Relaxed crystal structures

BeSiP2 (Pmc21), relaxed in r2SCAN:
{"group": "Pmc2_1", "cell": {"a": 3.588, "b": 6.244, "c": 5.955}, "sites": [["Be", "2a", 0, 0.3303, 0], ["Si", "2b", 0.5, 0.8358, 0.0002], ["P", "2a", 0, 0.3441, 0.3668], ["P", "2b", 0.5, 0.8234, 0.3807]]}
